Relaxed surfaces of WTa2C3 (R-3m)

Miller indices refer to the conventional cell with roughly a = 3.0 Å, c = 24.7 Å. A slab's termination, or an adsorbate's site, needn't be the most stable one. Unless it was free, the lattice is the bulk crystal's, which may come from another functional.

A (01-12) slab (15 C, 10 Ta and 5 W atoms), relaxed in r2SCAN:
30
Lattice="3.0718 0 0 0 8.34 0 0 0 27.6035" pbc="T T F"
C 0 6.618 7.839
Ta 1.536 5.066 8.06
C 0 3.563 8.459
W 1.536 7.659 8.822
Ta 1.536 2.268 9.21
C 0 0.635 9.747
C 1.536 6.039 10.084
Ta 0 4.436 10.602
C 1.536 3.027 11.17
W 0 7.221 11.253
Ta 0 1.637 11.788
C 1.536 0.02 12.388
C 0 5.502 12.633
Ta 1.536 3.873 13.191
C 0 2.473 13.802
W 1.536 6.643 13.802
Ta 1.536 1.073 14.413
C 0 7.783 14.971
C 1.536 4.925 15.216
Ta 0 3.309 15.815
C 1.536 1.919 16.434
W 0 6.065 16.35
Ta 0 0.509 17.001
C 1.536 7.247 17.52
C 0 4.311 17.857
Ta 1.536 2.678 18.393
W 1.536 5.627 18.782
C 0 1.383 19.145
Ta 1.536 8.22 19.543
C 0 6.668 19.764

A (01-15) slab (30 C, 20 Ta and 10 W atoms), relaxed in r2SCAN:
60
Lattice="6.1436 0 0 1.5359 9.2773 0 0 0 26.584" pbc="T T F"
W 1.533 9.133 7.93
C 4.602 3.993 8.436
C 1.546 4.004 8.458
Ta 3.105 5.529 8.54
Ta 6.117 5.546 8.54
C 1.536 7.227 8.484
C 4.607 7.104 8.626
C 1.485 0.794 8.828
C 4.663 0.786 8.841
Ta 3.073 2.488 8.798
Ta 6.145 2.562 8.842
W 3.156 7.969 9.831
W 6.067 7.963 9.846
C 3.07 5.938 10.683
C 6.146 5.934 10.676
Ta 1.552 4.27 10.755
Ta 4.595 4.251 10.77
C 3.072 2.7 10.883
C 6.146 2.729 10.922
Ta 1.529 1.197 11.131
Ta 4.615 1.197 11.128
C 1.536 8.786 11.31
C 4.607 8.767 11.258
W 4.604 6.746 12.145
W 1.541 6.743 12.159
C 1.539 4.702 13.009
C 4.602 4.704 13.012
Ta 3.073 2.978 13.076
Ta 6.143 2.976 13.071
C 1.536 1.46 13.292
C 4.608 1.46 13.292
Ta 1.535 9.219 13.508
Ta 4.608 9.221 13.513
C 3.069 7.496 13.575
C 6.149 7.494 13.572
W 3.067 5.455 14.425
W 6.148 5.452 14.439
C 3.072 3.412 15.274
C 6.144 3.43 15.326
Ta 1.543 1.723 15.453
Ta 4.6 1.723 15.456
C 3.07 0.191 15.662
C 6.144 0.22 15.701
Ta 3.055 7.928 15.829
Ta 6.157 7.946 15.814
C 1.538 6.259 15.901
C 4.605 6.263 15.908
W 4.685 4.234 16.738
W 1.452 4.228 16.753
Ta 3.07 0.359 17.742
C 4.553 2.134 17.743
Ta 6.143 0.433 17.786
C 1.586 2.127 17.756
C 6.144 5.094 17.958
Ta 1.503 6.669 18.044
Ta 4.634 6.651 18.044
C 3.072 4.971 18.1
C 3.061 8.194 18.126
C 6.149 8.204 18.148
W 3.075 3.064 18.654

A (10-11) slab (30 C, 20 Ta and 10 W atoms), relaxed in r2SCAN:
60
Lattice="6.1436 0 0 -1.5359 8.1973 0 0 0 28.1233" pbc="T T F"
C 1.54 4.372 7.328
Ta 0.062 3.275 8.244
Ta 3.013 3.266 8.247
C 4.611 1.866 8.578
C -0.005 7.335 8.594
C 3.081 7.309 8.584
C 1.534 1.946 8.889
Ta 1.54 5.828 8.876
Ta 4.613 5.897 9.054
W 3.09 0.423 9.226
W -0.024 0.44 9.251
C 0.008 4.457 9.933
C 3.066 4.456 9.934
Ta 1.534 3.145 10.929
C 1.538 7.194 10.876
C 4.605 7.154 10.868
Ta 4.611 3.164 10.969
W 1.558 0.296 11.738
W 4.588 0.312 11.739
Ta 0.01 5.683 11.684
Ta 3.063 5.69 11.688
C 0 1.804 12.041
C 3.071 1.816 12.07
C 1.534 4.538 12.679
C 4.611 4.542 12.666
C 0 7.28 13.423
C 3.073 7.28 13.424
Ta 0.001 3.429 13.702
Ta 3.072 3.424 13.685
W 0 0.576 14.062
W 3.072 0.576 14.062
Ta 1.536 5.924 14.438
Ta 4.606 5.92 14.421
C 1.535 2.068 14.699
C 4.607 2.068 14.7
C 3.074 4.811 15.445
C -0.003 4.806 15.457
C 1.537 7.533 16.053
C 4.608 7.544 16.083
W 1.556 0.839 16.384
W 4.586 0.855 16.385
Ta 1.545 3.658 16.436
Ta 4.598 3.665 16.439
C 3.069 2.154 17.248
Ta -0.003 6.184 17.155
Ta 3.074 6.204 17.194
C 0.003 2.194 17.255
C 1.542 4.893 18.189
C 4.599 4.892 18.19
W 0.024 0.711 18.873
W 3.054 0.729 18.898
Ta -0.005 3.451 19.069
Ta 3.068 3.521 19.247
C 3.074 7.402 19.235
C 1.527 2.04 19.54
C 4.613 2.014 19.529
C -0.003 7.482 19.545
Ta 1.595 6.082 19.876
Ta 4.545 6.073 19.879
C 3.068 4.976 20.795

A (01-18) slab (18 C, 12 Ta and 6 W atoms), relaxed in r2SCAN:
36
Lattice="3.0718 0 0 0 10.8044 0 0 0 25.8391" pbc="T T F"
C 0 2.43 7.584
C 0 5.695 7.723
Ta 1.536 4.123 7.773
Ta 1.536 7.214 8.133
W 0 0.32 8.157
C 0 8.883 8.373
C 1.536 0.76 9.487
Ta 0 2.485 9.76
W 1.536 9.42 9.792
C 1.536 3.988 9.88
Ta 0 5.524 10.053
C 1.536 7.176 10.277
C 0 9.795 11.485
Ta 1.536 0.68 11.789
C 0 2.225 11.908
W 0 7.611 11.947
Ta 1.536 3.775 12.059
C 0 5.449 12.353
C 1.536 8.074 13.486
Ta 0 9.748 13.78
C 1.536 0.494 13.931
W 1.536 5.912 13.892
Ta 0 2.039 14.05
C 1.536 3.729 14.354
C 0 6.348 15.562
Ta 1.536 7.999 15.786
W 0 4.104 16.047
C 0 9.535 15.959
Ta 1.536 0.234 16.079
C 0 1.959 16.352
C 1.536 4.64 17.466
W 1.536 2.399 17.682
Ta 0 6.31 17.707
C 1.536 7.829 18.116
Ta 0 9.4 18.066
C 1.536 0.289 18.255
